Computed properties of SrPb2O2BrCl (P-1)

This crystal was derived from SrPb2O2Cl2 (C2/m; itself a constructed crystal) by replacing 50% of the Cl by Br in an ordered pattern.

Structure relaxed by r2SCAN+rVV10 in the program VASP. Also run on that structure: the hybrid HSE06 (VASP). Relaxed separately: rev-vdW-DF2 (VASP).

Computing times, on virtual CPUs of a shared Intel Xeon server
Method | k-points | One run
r2SCAN+rVV10 (VASP) | 4×4×4 | 3.7 min on 16 CPUs
rev-vdW-DF2 (VASP) | 4×4×4 | 3.2 min on 16 CPUs
revTPSS (VASP) | 4×4×4 | 6.5 min on 4 CPUs
TASK (VASP) | 4×4×4 | 5.4 min on 6 CPUs
B1WC (VASP) | 2×2×2 | 3.9 min on 16 CPUs
HSE06 (VASP) | 2×2×2 | 3.3 min on 16 CPUs
One run is the wall time to compute the 14-atom cell from scratch, at fixed geometry with those k-points, plus any analysis of its bands, orbitals and charges, which differs between methods.

Spin-orbit coupling is left out of the properties listed below, though the crystal holds Pb. The formation energy's elemental references include the Br2 molecule.

The crystal is triclinic (P-1). Its primitive cell in extended XYZ format, in Å:
14
Lattice="-1.87 -1.9551 -6.4752 -6.7302 1.9651 0.2534 -0.0035 7.8486 -0.0075" pbc="T T T"
O -6.195 0.019 -5.847
O -6.196 3.922 -5.828
O -2.408 7.84 -0.382
O -2.408 3.936 -0.401
Cl -6.112 7.852 -1.768
Cl -2.492 0.007 -4.462
Br -6.208 3.92 -1.971
Br -2.396 3.938 -4.258
Sr 0 0 0
Sr -0.002 3.924 -0.004
Pb -3.294 5.898 -1.375
Pb -3.27 1.951 -1.382
Pb -5.309 1.961 -4.854
Pb -5.334 5.908 -4.847

Sr has 2 Br at 3.01, 2 Cl at 2.88 and 2 O at 2.43 to 2.44 Å; Pb has 3 O at 2.27 to 2.38 Å.

Property | r2SCAN+rVV10 | HSE06 | rev-vdW-DF2
Band gap (eV) | 2.75 | 3.38 | 2.40
Formation energy (eV/atom) | −1.919 | n/a | −1.822
Volume per atom (Å³) | 24.70 | n/a | 25.11
Harmonic-mean electron mass (m_e) | 0.541 | n/a | n/a
Harmonic-mean hole mass (m_e) | 2.72 | n/a | n/a

In r2SCAN+rVV10 the gap is indirect; the valence edge is mainly O p; the conduction edge is mainly Pb p.